Relaxed structures: P63mc GaN(11-20) on P63/mmc AgCoO2(0001)

1 cell of GaN(11-20) on 4 of AgCoO2(0001), with [0001] along [1-100]; the film is strained by +3.5% and −4.7% in the plane and +0.3% along its normal. The learned potential PET-MAD placed the film on the substrate, for up to three pairs of terminations. DFT then relaxed up to 6 Å on each side of the interface, with the rest of the substrate held and the rest of the film rigid, and the same atoms of each slab alone.

The interface (16 Ag, 16 Co, 24 Ga, 24 N and 32 O atoms), relaxed in r2SCAN+rVV10:
112
Lattice="0 4.9414 0 -5.7059 0 0 0 0 57.6" pbc="T T F"
Ag -4.271 0.669 7.23
Ag -1.418 0.669 7.23
O -2.853 1.622 8.914
O 0 1.622 8.914
O -4.279 4.153 8.956
O -1.426 4.153 8.956
Co -2.854 0.002 9.91
Co -0.002 0.002 9.91
Co -4.281 2.477 9.856
Co -1.428 2.477 9.856
O -4.281 0.843 10.834
O -1.428 0.843 10.834
O -2.854 3.282 10.817
O -0.001 3.282 10.817
Ag -4.279 0.824 12.926
Ag -1.427 0.824 12.926
Ag -2.853 3.294 12.926
Ag 0 3.294 12.926
O -4.279 0.824 15.028
O -1.427 0.824 15.028
O -2.853 3.294 15.028
O 0 3.294 15.028
Co -2.853 0 15.987
Co 0 0 15.987
Co -4.279 2.471 15.987
Co -1.427 2.471 15.987
O -2.853 1.647 16.946
O 0 1.647 16.946
O -4.279 4.118 16.946
O -1.427 4.118 16.946
Ag -2.853 1.647 19.047
Ag 0 1.647 19.047
Ag -4.279 4.118 19.047
Ag -1.427 4.118 19.047
O -2.853 1.647 21.149
O 0 1.647 21.149
O -4.279 4.118 21.149
O -1.427 4.118 21.149
Co -2.853 0 22.108
Co 0 0 22.108
Co -4.279 2.471 22.108
Co -1.427 2.471 22.108
O -4.279 0.824 23.067
O -1.427 0.824 23.067
O -2.853 3.294 23.067
O 0 3.294 23.067
Ag -4.279 0.824 25.169
Ag -1.427 0.824 25.169
Ag -2.853 3.294 25.169
Ag 0 3.294 25.169
O -4.257 0.831 27.266
O -1.415 0.848 27.286
O -5.701 3.322 27.267
O -2.824 3.342 27.277
Co -5.692 0.006 28.239
Co -4.256 2.5 28.188
Co -1.412 2.522 28.238
Co -2.833 0.022 28.267
O -5.663 1.67 29.123
O -2.86 1.707 29.191
O -4.249 4.128 29.198
O -1.408 4.144 29.22
Ag -3.459 2.888 30.948
Ag -0.359 1.609 31.087
Ga -3.047 1.125 32.709
N -3.035 4.164 32.738
N -1.206 1.694 32.968
Ga -1.264 3.563 32.98
Ga -3.971 3.591 34.334
Ga -0.13 1.13 34.419
N -3.983 1.671 34.367
N -0.128 4.155 34.392
Ga -2.99 1.125 35.953
N -1.115 1.672 36.011
Ga -1.111 3.59 36.001
N -2.987 4.139 35.953
Ga -0.129 1.127 37.576
N -3.96 1.671 37.559
Ga -3.948 3.595 37.555
N -0.119 4.145 37.569
Ga -2.99 1.127 39.154
N -1.109 1.673 39.154
Ga -1.099 3.598 39.155
N -2.978 4.143 39.155
Ga -0.137 1.127 40.749
N -3.962 1.673 40.749
Ga -3.952 3.598 40.75
N -0.125 4.143 40.75
Ga -2.99 1.127 42.344
N -1.109 1.673 42.344
Ga -1.099 3.598 42.345
N -2.978 4.143 42.345
Ga -0.137 1.127 43.94
N -3.962 1.673 43.94
Ga -3.952 3.598 43.941
N -0.125 4.143 43.941
Ga -2.99 1.127 45.535
N -1.109 1.673 45.535
Ga -1.099 3.598 45.536
N -2.978 4.143 45.536
Ga -0.129 1.121 47.103
N -3.953 1.665 47.134
Ga -3.959 3.591 47.104
N -0.134 4.136 47.134
N -1.108 1.673 48.722
N -2.98 4.142 48.722
Ga -2.971 1.12 48.765
Ga -1.117 3.592 48.764
Ga -5.649 1.012 50.084
Ga -4.143 3.482 50.086
N -3.935 1.68 50.324
N -0.152 4.151 50.324

The strained slab of P63mc GaN(11-20) alone (24 Ga and 24 N atoms), relaxed in r2SCAN+rVV10:
48
Lattice="0 4.9414 0 -5.7059 0 0 0 0 30.72" pbc="T T F"
N -1.065 1.734 6.592
N -2.977 4.205 6.593
Ga -2.786 1.07 6.809
Ga -1.256 3.541 6.809
Ga -0.098 1.176 8.145
Ga -3.944 3.647 8.146
N -3.943 1.729 8.19
N -0.099 4.199 8.19
Ga -2.961 1.172 9.801
N -1.079 1.718 9.781
Ga -1.082 3.643 9.802
N -2.963 4.189 9.781
Ga -0.114 1.176 11.37
N -3.943 1.724 11.377
Ga -3.929 3.647 11.371
N -0.099 4.194 11.377
Ga -2.967 1.177 12.963
N -1.086 1.722 12.963
Ga -1.077 3.648 12.964
N -2.956 4.193 12.964
Ga -0.114 1.177 14.559
N -3.939 1.722 14.559
Ga -3.93 3.648 14.559
N -0.103 4.193 14.559
Ga -2.967 1.177 16.154
N -1.086 1.722 16.154
Ga -1.077 3.648 16.155
N -2.956 4.193 16.155
Ga -0.114 1.177 17.749
N -3.939 1.722 17.749
Ga -3.93 3.648 17.75
N -0.103 4.193 17.75
Ga -2.967 1.177 19.344
N -1.086 1.722 19.345
Ga -1.077 3.648 19.345
N -2.956 4.193 19.345
Ga -0.106 1.171 20.912
N -3.93 1.715 20.943
Ga -3.937 3.641 20.913
N -0.112 4.186 20.943
N -1.086 1.722 22.531
N -2.957 4.192 22.531
Ga -2.948 1.17 22.574
Ga -1.094 3.642 22.573
Ga -5.626 1.062 23.893
Ga -4.121 3.531 23.895
N -3.912 1.73 24.133
N -0.13 4.2 24.133
